Relaxed structures from a DFT study of Ti on Mo's site at the 1/2⟨111⟩ edge dislocation in Mo (Im-3m)

They can include metastable forms and reference structures, such as a clean host or a free molecule. Learned potentials proposed many of the starting structures, and made any amorphous part.

The defect in the dipole's cell (Mo608Ti), relaxed in PBEsol with the first 429 atoms held:
609
Lattice="39.4671 0 0 0.48 30.9928 -2.5555 0 0 7.6665" pbc="T T T"
Mo 0.737 15.525 -1.279
Mo 19.166 15.548 -1.276
Mo 3.352 15.666 -1.283
Mo 16.553 15.688 -1.271
Mo 5.978 15.79 -1.285
Mo 13.926 15.808 -1.269
Mo 8.623 15.868 -1.281
Mo 11.278 15.875 -1.274
Mo 19.305 20.083 -1.265
Mo 3.249 20.169 -1.292
Mo 16.651 20.191 -1.264
Mo 5.921 20.255 -1.288
Mo 8.605 20.305 -1.281
Mo 11.294 20.31 -1.274
Mo 13.979 20.27 -1.267
Mo 3.116 24.606 -1.279
Mo 16.776 24.633 -1.279
Mo 5.853 24.684 -1.278
Mo 8.585 24.732 -1.278
Mo 11.314 24.739 -1.277
Mo 14.043 24.704 -1.277
Mo 19.711 28.874 -1.284
Mo 2.982 28.958 -1.275
Mo 16.897 29.002 -1.282
Mo 5.782 29.067 -1.276
Mo 8.563 29.141 -1.276
Mo 14.105 29.103 -1.283
Mo 11.332 29.156 -1.281
Mo 7.921 9.15 -0.061
Mo 0.536 0.027 -0.001
Mo 17.433 0.123 -0.001
Mo 3.369 0.162 -0.002
Mo 6.193 0.287 -0.003
Mo 14.602 0.259 -0.001
Mo 8.998 0.365 -0.001
Mo 11.792 0.355 -0.001
Mo 26 4.092 0.002
Mo 28.751 4.053 -0.001
Mo 31.499 4.063 -0.003
Mo 34.255 4.121 -0.004
Mo 23.237 4.174 0.003
Mo 37.024 4.211 -0.005
Mo 0.342 4.321 -0.009
Mo 20.457 4.281 0.006
Mo 3.151 4.448 -0.015
Mo 17.654 4.41 0.012
Mo 6.005 4.602 -0.018
Mo 14.806 4.567 0.015
Mo 11.882 4.737 0
Mo 8.942 4.756 -0.001
Mo 26.061 8.509 -0.007
Mo 28.769 8.474 -0.003
Mo 31.477 8.481 0.001
Mo 34.185 8.527 0.005
Mo 23.36 8.578 -0.009
Mo 36.887 8.604 0.007
Mo 20.668 8.673 -0.008
Mo 39.581 8.703 0.005
Mo 2.783 8.817 0
Mo 17.996 8.785 -0.003
Mo 15.368 8.926 0.015
Mo 5.402 8.957 -0.021
Mo 10.372 9.237 0.008
Mo 28.786 12.909 -0.006
Mo 31.459 12.915 0.003
Mo 26.12 12.958 -0.013
Mo 34.122 12.977 0.009
Mo 23.472 13.054 -0.015
Mo 36.768 13.08 0.011
Mo 20.845 13.179 -0.012
Mo 39.395 13.207 0.009
Mo 2.541 13.349 0.006
Mo 18.233 13.32 -0.008
Mo 5.145 13.5 0.004
Mo 15.631 13.474 -0.004
Mo 7.76 13.626 0.002
Mo 13.021 13.609 -0.001
Mo 10.391 13.67 0
Mo 20.969 17.727 0.007
Mo 39.271 17.75 -0.011
Mo 2.426 17.883 -0.013
Mo 18.353 17.864 0.012
Mo 5.066 17.995 -0.012
Mo 15.719 17.981 0.014
Mo 7.724 18.072 -0.007
Mo 10.396 18.096 0.002
Mo 13.065 18.064 0.01
Mo 2.286 22.367 -0.008
Mo 15.813 22.448 0.007
Mo 18.508 22.36 0.006
Mo 4.986 22.452 -0.007
Mo 7.693 22.509 -0.004
Mo 10.401 22.529 0.001
Mo 13.109 22.507 0.004
Mo 2.124 26.756 0.004
Mo 18.688 26.756 -0.007
Mo 4.898 26.854 0.002
Mo 7.657 26.924 0.001
Mo 10.407 26.95 0
Mo 13.156 26.926 -0.003
Mo 15.914 26.857 -0.004
Mo 21.696 30.924 -0.001
Mo 12.836 9.119 0.058
Mo 4.847 6.682 1.25
Mo 7.726 6.818 1.226
Mo 22.242 2.038 1.281
Mo 36.157 2.006 1.274
Mo 38.969 2.127 1.272
Mo 19.421 2.17 1.283
Mo 2.33 2.26 1.269
Mo 16.58 2.319 1.285
Mo 5.179 2.408 1.269
Mo 8.033 2.543 1.271
Mo 13.721 2.477 1.281
Mo 10.875 2.571 1.279
Mo 25.12 6.316 1.276
Mo 27.85 6.268 1.276
Mo 30.578 6.262 1.276
Mo 33.309 6.298 1.277
Mo 22.385 6.396 1.278
Mo 36.044 6.367 1.277
Mo 19.643 6.496 1.283
Mo 38.785 6.46 1.275
Mo 2.066 6.567 1.267
Mo 16.886 6.612 1.296
Mo 14.068 6.742 1.31
Mo 11.056 6.852 1.3
Mo 27.882 10.699 1.27
Mo 30.571 10.69 1.277
Mo 33.258 10.725 1.284
Mo 22.534 10.842 1.262
Mo 25.2 10.752 1.264
Mo 35.934 10.801 1.29
Mo 38.594 10.906 1.29
Mo 1.764 11.03 1.288
Mo 19.887 10.957 1.265
Mo 17.268 11.093 1.27
Mo 4.369 11.178 1.281
Mo 14.681 11.264 1.281
Mo 6.945 11.353 1.271
Mo 12.107 11.42 1.286
Mo 9.524 11.462 1.274
Mo 22.646 15.356 1.27
Mo 38.463 15.43 1.279
Mo 20.036 15.499 1.276
Mo 1.608 15.573 1.275
Mo 17.425 15.642 1.284
Mo 4.225 15.71 1.271
Mo 6.857 15.822 1.271
Mo 14.804 15.772 1.287
Mo 9.509 15.879 1.276
Mo 12.163 15.86 1.284
Mo 1.477 20.097 1.264
Mo 4.138 20.201 1.263
Mo 14.872 20.248 1.29
Mo 17.538 20.157 1.291
Mo 6.814 20.276 1.27
Mo 9.502 20.311 1.276
Mo 12.19 20.302 1.284
Mo 4.029 24.635 1.277
Mo 17.689 24.604 1.276
Mo 6.765 24.704 1.276
Mo 9.495 24.739 1.278
Mo 12.223 24.732 1.278
Mo 14.953 24.684 1.278
Mo 1.106 28.876 1.282
Mo 3.917 28.997 1.28
Mo 17.833 28.961 1.272
Mo 6.712 29.097 1.28
Mo 12.255 29.145 1.275
Mo 15.033 29.074 1.272
Mo 9.486 29.154 1.278
Mo 37.95 4.246 2.55
Mo 1.275 4.361 2.545
Mo 4.096 4.495 2.539
Mo 6.971 4.659 2.537
Mo 26.964 8.493 2.55
Mo 21.564 8.639 2.547
Mo 24.26 8.552 2.547
Mo 6.254 9.014 2.521
Mo 8.748 9.203 2.507
Mo 27.007 12.936 2.544
Mo 24.353 13.019 2.54
Mo 21.718 13.135 2.542
Mo 19.102 13.271 2.546
Mo 0.676 17.796 2.544
Mo 3.303 17.923 2.542
Mo 5.95 18.025 2.544
Mo 3.185 22.398 2.547
Mo 5.887 22.475 2.549
Mo 19.617 26.718 2.547
Mo 1.48 0.072 2.554
Mo 18.378 0.075 2.554
Mo 4.312 0.206 2.554
Mo 15.544 0.216 2.554
Mo 7.13 0.321 2.553
Mo 12.727 0.331 2.556
Mo 9.93 0.373 2.554
Mo 24.16 4.143 2.558
Mo 26.917 4.074 2.557
Mo 29.666 4.051 2.554
Mo 32.417 4.078 2.552
Mo 35.176 4.148 2.552
Mo 21.386 4.243 2.561
Mo 18.592 4.365 2.566
Mo 15.761 4.51 2.57
Mo 12.871 4.684 2.567
Mo 9.923 4.78 2.555
Mo 29.671 8.472 2.554
Mo 32.38 8.492 2.558
Mo 35.087 8.55 2.561
Mo 37.787 8.635 2.562
Mo 1.008 8.739 2.56
Mo 18.882 8.746 2.551
Mo 3.665 8.86 2.552
Mo 16.235 8.876 2.562
Mo 13.665 9.045 2.599
Mo 11.18 9.222 2.593
Mo 29.677 12.905 2.552
Mo 32.348 12.93 2.561
Mo 35.006 13.008 2.566
Mo 37.646 13.12 2.566
Mo 0.801 13.253 2.564
Mo 3.409 13.399 2.561
Mo 16.498 13.422 2.551
Mo 6.015 13.547 2.559
Mo 13.892 13.569 2.553
Mo 8.635 13.652 2.557
Mo 11.269 13.661 2.556
Mo 19.227 17.82 2.566
Mo 16.6 17.945 2.569
Mo 13.952 18.041 2.567
Mo 8.614 18.086 2.55
Mo 11.287 18.092 2.56
Mo 19.405 22.326 2.561
Mo 16.712 22.421 2.562
Mo 8.596 22.52 2.553
Mo 11.304 22.526 2.557
Mo 14.012 22.491 2.56
Mo 3.05 26.791 2.558
Mo 16.837 26.826 2.55
Mo 5.819 26.882 2.557
Mo 8.574 26.938 2.556
Mo 11.323 26.948 2.554
Mo 14.074 26.907 2.552
Mo 39.539 30.976 2.555
Mo 23.177 1.997 3.836
Mo 37.092 2.045 3.829
Mo 20.364 2.124 3.837
Mo 0.443 2.17 3.827
Mo 3.277 2.308 3.824
Mo 17.53 2.267 3.84
Mo 14.674 2.425 3.839
Mo 6.132 2.458 3.825
Mo 8.98 2.568 3.826
Mo 11.822 2.555 3.837
Mo 26.031 6.296 3.831
Mo 28.759 6.262 3.831
Mo 31.488 6.269 3.831
Mo 34.22 6.318 3.832
Mo 23.297 6.366 3.832
Mo 36.957 6.397 3.832
Mo 0.233 6.494 3.828
Mo 20.558 6.461 3.835
Mo 2.987 6.605 3.816
Mo 17.809 6.572 3.845
Mo 5.788 6.724 3.801
Mo 8.73 6.847 3.791
Mo 26.093 10.73 3.821
Mo 28.778 10.691 3.827
Mo 31.467 10.697 3.834
Mo 34.152 10.747 3.842
Mo 23.421 10.809 3.817
Mo 36.823 10.834 3.845
Mo 20.767 10.916 3.819
Mo 39.476 10.945 3.845
Mo 18.138 11.045 3.824
Mo 2.636 11.076 3.842
Mo 5.231 11.236 3.833
Mo 15.54 11.203 3.832
Mo 7.805 11.399 3.826
Mo 12.967 11.376 3.841
Mo 10.387 11.468 3.835
Mo 23.518 15.311 3.824
Mo 36.719 15.337 3.837
Mo 20.905 15.451 3.829
Mo 39.334 15.478 3.833
Mo 2.48 15.62 3.828
Mo 18.296 15.595 3.837
Mo 15.679 15.732 3.841
Mo 5.101 15.752 3.825
Mo 7.739 15.848 3.828
Mo 13.045 15.837 3.841
Mo 10.394 15.881 3.835
Mo 2.362 20.134 3.819
Mo 18.423 20.121 3.846
Mo 5.028 20.23 3.821
Mo 15.762 20.221 3.846
Mo 7.709 20.293 3.827
Mo 10.398 20.313 3.834
Mo 13.085 20.288 3.841
Mo 2.202 24.575 3.833
Mo 18.602 24.572 3.83
Mo 4.942 24.661 3.832
Mo 7.675 24.72 3.832
Mo 10.405 24.741 3.833
Mo 13.133 24.72 3.833
Mo 15.864 24.66 3.832
Mo 2.045 28.918 3.836
Mo 18.771 28.919 3.827
Mo 4.851 29.034 3.835
Mo 15.964 29.04 3.828
Mo 7.638 29.122 3.835
Mo 13.179 29.128 3.829
Mo 10.409 29.159 3.832
Mo 15.018 6.695 3.86
Mo 12.106 6.833 3.881
Mo 19.324 0.027 5.11
Mo 2.425 0.117 5.11
Mo 5.254 0.248 5.109
Mo 16.488 0.17 5.109
Mo 8.065 0.348 5.109
Mo 13.663 0.298 5.111
Mo 10.86 0.369 5.109
Mo 25.081 4.116 5.113
Mo 27.834 4.061 5.111
Mo 30.582 4.054 5.108
Mo 33.335 4.097 5.107
Mo 22.313 4.207 5.115
Mo 36.099 4.179 5.106
Mo 19.526 4.322 5.119
Mo 38.878 4.283 5.103
Mo 2.211 4.403 5.099
Mo 5.047 4.546 5.093
Mo 16.71 4.458 5.126
Mo 13.843 4.626 5.127
Mo 7.948 4.712 5.099
Mo 10.895 4.772 5.108
Mo 25.16 8.528 5.103
Mo 27.866 8.482 5.106
Mo 30.574 8.474 5.11
Mo 33.283 8.508 5.114
Mo 22.462 8.607 5.102
Mo 35.988 8.576 5.117
Mo 19.774 8.708 5.104
Mo 38.685 8.668 5.117
Mo 1.898 8.776 5.114
Mo 17.114 8.829 5.112
Mo 4.54 8.907 5.101
Mo 14.512 8.981 5.139
Mo 7.095 9.082 5.061
Mo 9.574 9.234 5.087
Mo 27.895 12.919 5.101
Mo 30.568 12.907 5.111
Mo 25.235 12.986 5.096
Mo 33.236 12.951 5.118
Mo 35.888 13.042 5.121
Mo 22.594 13.093 5.096
Mo 19.972 13.224 5.099
Mo 38.521 13.163 5.121
Mo 1.672 13.3 5.119
Mo 4.277 13.45 5.115
Mo 17.365 13.37 5.104
Mo 14.762 13.523 5.107
Mo 6.886 13.59 5.114
Mo 12.146 13.64 5.111
Mo 9.513 13.667 5.112
Mo 1.55 17.84 5.099
Mo 20.099 17.774 5.12
Mo 17.478 17.906 5.124
Mo 4.184 17.96 5.098
Mo 14.837 18.013 5.123
Mo 6.836 18.051 5.101
Mo 9.504 18.094 5.109
Mo 12.177 18.081 5.118
Mo 4.085 22.426 5.103
Mo 17.611 22.392 5.118
Mo 6.79 22.494 5.105
Mo 9.499 22.527 5.11
Mo 12.207 22.519 5.113
Mo 14.913 22.471 5.117
Mo 3.974 26.824 5.113
Mo 17.761 26.792 5.105
Mo 6.739 26.905 5.112
Mo 9.491 26.947 5.111
Mo 12.239 26.94 5.108
Mo 14.993 26.884 5.107
Mo 20.75 30.972 5.11
Mo 12.011 9.179 5.168
Mo 6.746 6.771 6.35
Mo 21.304 2.08 6.392
Mo 38.03 2.085 6.383
Mo 1.385 2.214 6.382
Mo 18.477 2.218 6.394
Mo 4.227 2.357 6.38
Mo 15.628 2.372 6.396
Mo 7.084 2.505 6.384
Mo 12.77 2.521 6.391
Mo 9.927 2.575 6.386
Mo 24.209 6.34 6.387
Mo 26.94 6.28 6.386
Mo 29.668 6.26 6.387
Mo 32.398 6.281 6.387
Mo 35.132 6.341 6.387
Mo 21.472 6.427 6.389
Mo 37.871 6.428 6.387
Mo 1.149 6.53 6.381
Mo 18.727 6.533 6.397
Mo 3.913 6.644 6.367
Mo 15.956 6.653 6.412
Mo 13.098 6.794 6.433
Mo 9.837 6.851 6.375
Mo 26.987 10.712 6.378
Mo 29.674 10.688 6.385
Mo 32.363 10.709 6.392
Mo 24.31 10.779 6.374
Mo 35.044 10.772 6.399
Mo 21.649 10.878 6.373
Mo 37.71 10.868 6.401
Mo 0.888 10.987 6.401
Mo 19.011 11 6.377
Mo 3.505 11.125 6.396
Mo 16.403 11.146 6.383
Mo 6.089 11.297 6.385
Mo 13.826 11.325 6.396
Mo 8.665 11.438 6.381
Mo 11.248 11.452 6.396
Mo 21.775 15.403 6.383
Mo 37.592 15.383 6.391
Mo 29.689 19.532 -1.284
Mo 27.108 19.626 -1.289
Mo 32.275 19.596 -1.27
Mo 24.534 19.798 -1.277
Mo 34.843 19.766 -1.28
Mo 37.438 19.926 -1.288
Mo 21.935 19.953 -1.27
Mo 0.596 20.058 -1.292
Mo 27.96 24.177 -1.326
Mo 25.045 24.305 -1.304
Mo 22.263 24.426 -1.292
Mo 37.089 24.396 -1.265
Mo 19.514 24.537 -1.282
Mo 39.84 24.508 -1.275
Mo 28.252 28.439 -1.29
Mo 31.097 28.433 -1.269
Mo 33.939 28.541 -1.271
Mo 25.395 28.58 -1.287
Mo 22.542 28.733 -1.287
Mo 36.799 28.697 -1.27
Mo 39.631 28.832 -1.273
Mo 31.345 24.148 -1.22
Mo 34.289 24.277 -1.248
Mo 28.803 17.338 0
Mo 31.437 17.346 -0.004
Mo 26.179 17.432 0
Mo 34.059 17.452 -0.005
Mo 23.575 17.578 0.004
Mo 36.664 17.603 -0.008
Mo 28.896 21.777 -0.045
Mo 31.331 21.792 0.048
Mo 26.412 21.96 -0.04
Mo 33.822 21.986 0.029
Mo 23.838 22.124 -0.007
Mo 36.41 22.141 0
Mo 21.19 22.252 0.003
Mo 39.066 22.263 -0.006
Mo 30.147 26.215 -0.001
Mo 27.184 26.325 -0.016
Mo 33.109 26.342 0.015
Mo 24.306 26.494 -0.018
Mo 35.979 26.508 0.014
Mo 21.48 26.634 -0.013
Mo 38.8 26.641 0.009
Mo 30.144 30.623 -0.001
Mo 27.346 30.674 -0.001
Mo 32.944 30.682 0
Mo 24.529 30.785 -0.002
Mo 35.762 30.796 0
Mo 38.595 30.931 0
Mo 28.982 24.148 1.225
Mo 25.995 24.262 1.242
Mo 30.587 1.848 1.275
Mo 25.04 1.928 1.28
Mo 27.82 1.855 1.279
Mo 33.361 1.903 1.274
Mo 27.909 15.14 1.27
Mo 30.564 15.12 1.277
Mo 25.268 15.228 1.267
Mo 33.215 15.179 1.283
Mo 35.847 15.292 1.283
Mo 30.549 19.534 1.28
Mo 27.963 19.58 1.266
Mo 33.129 19.647 1.283
Mo 25.394 19.74 1.274
Mo 35.705 19.822 1.272
Mo 22.805 19.905 1.283
Mo 20.185 20.042 1.289
Mo 38.309 19.972 1.265
Mo 32.34 24.188 1.325
Mo 35.232 24.318 1.299
Mo 23.183 24.386 1.259
Mo 38.007 24.435 1.287
Mo 1.289 24.542 1.278
Mo 20.43 24.503 1.271
Mo 29.192 28.43 1.269
Mo 32.037 28.448 1.288
Mo 26.35 28.527 1.269
Mo 34.895 28.594 1.285
Mo 23.489 28.685 1.267
Mo 37.745 28.743 1.284
Mo 20.652 28.829 1.27
Mo 34.928 17.501 2.55
Mo 37.532 17.653 2.547
Mo 29.718 21.736 2.538
Mo 27.25 21.898 2.502
Mo 24.71 22.074 2.539
Mo 0.492 22.3 2.548
Mo 28.183 26.261 2.549
Mo 31.134 26.26 2.544
Mo 25.253 26.442 2.533
Mo 22.419 26.59 2.541
Mo 29.681 17.328 2.553
Mo 27.05 17.391 2.555
Mo 32.313 17.373 2.552
Mo 24.442 17.527 2.558
Mo 21.839 17.679 2.562
Mo 32.159 21.853 2.611
Mo 34.676 22.042 2.571
Mo 22.078 22.213 2.557
Mo 37.291 22.186 2.554
Mo 34.07 26.397 2.572
Mo 36.924 26.555 2.569
Mo 39.732 26.682 2.562
Mo 28.282 30.645 2.553
Mo 31.075 30.632 2.555
Mo 25.469 30.743 2.554
Mo 33.878 30.712 2.556
Mo 36.706 30.841 2.555
Mo 22.64 30.877 2.555
Mo 28.743 1.846 3.834
Mo 25.97 1.896 3.835
Mo 31.51 1.859 3.83
Mo 34.292 1.935 3.83
Mo 28.793 15.125 3.828
Mo 31.449 15.132 3.835
Mo 26.145 15.193 3.823
Mo 34.095 15.212 3.84
Mo 28.821 19.542 3.823
Mo 31.416 19.553 3.839
Mo 26.25 19.68 3.825
Mo 33.986 19.704 3.836
Mo 23.671 19.854 3.837
Mo 36.569 19.877 3.825
Mo 21.062 19.998 3.843
Mo 39.185 20.016 3.82
Ti 30.183 24.119 3.841
Mo 26.949 24.218 3.787
Mo 24.115 24.347 3.808
Mo 21.345 24.465 3.824
Mo 38.926 24.473 3.838
Mo 30.144 28.426 3.834
Mo 27.297 28.482 3.823
Mo 32.992 28.494 3.842
Mo 24.443 28.631 3.824
Mo 35.846 28.644 3.841
Mo 21.595 28.782 3.825
Mo 38.689 28.789 3.839
Mo 33.342 24.232 3.873
Mo 36.158 24.358 3.853
Mo 30.56 17.331 5.109
Mo 27.927 17.361 5.11
Mo 33.189 17.408 5.106
Mo 25.31 17.478 5.113
Mo 22.707 17.629 5.116
Mo 35.797 17.551 5.105
Mo 38.401 17.702 5.101
Mo 30.503 21.737 5.138
Mo 28.068 21.833 5.052
Mo 25.563 22.021 5.086
Mo 35.534 22.093 5.12
Mo 22.96 22.17 5.108
Mo 38.176 22.226 5.105
Mo 1.389 22.334 5.103
Mo 20.299 22.29 5.116
Mo 29.163 26.254 5.123
Mo 32.115 26.273 5.118
Mo 26.22 26.379 5.092
Mo 23.358 26.543 5.094
Mo 35.034 26.459 5.131
Mo 37.862 26.599 5.121
Mo 1.196 26.72 5.116
Mo 20.547 26.677 5.101
Mo 29.213 30.629 5.11
Mo 26.412 30.702 5.109
Mo 32.007 30.65 5.111
Mo 23.584 30.832 5.11
Mo 34.821 30.754 5.111
Mo 37.649 30.885 5.11
Mo 32.977 21.927 5.154
Mo 29.665 1.841 6.388
Mo 26.895 1.873 6.391
Mo 32.435 1.879 6.385
Mo 24.111 1.96 6.391
Mo 35.222 1.968 6.386
Mo 29.678 15.118 6.385
Mo 27.026 15.162 6.379
Mo 32.333 15.152 6.393
Mo 34.972 15.249 6.395
Mo 24.392 15.268 6.379
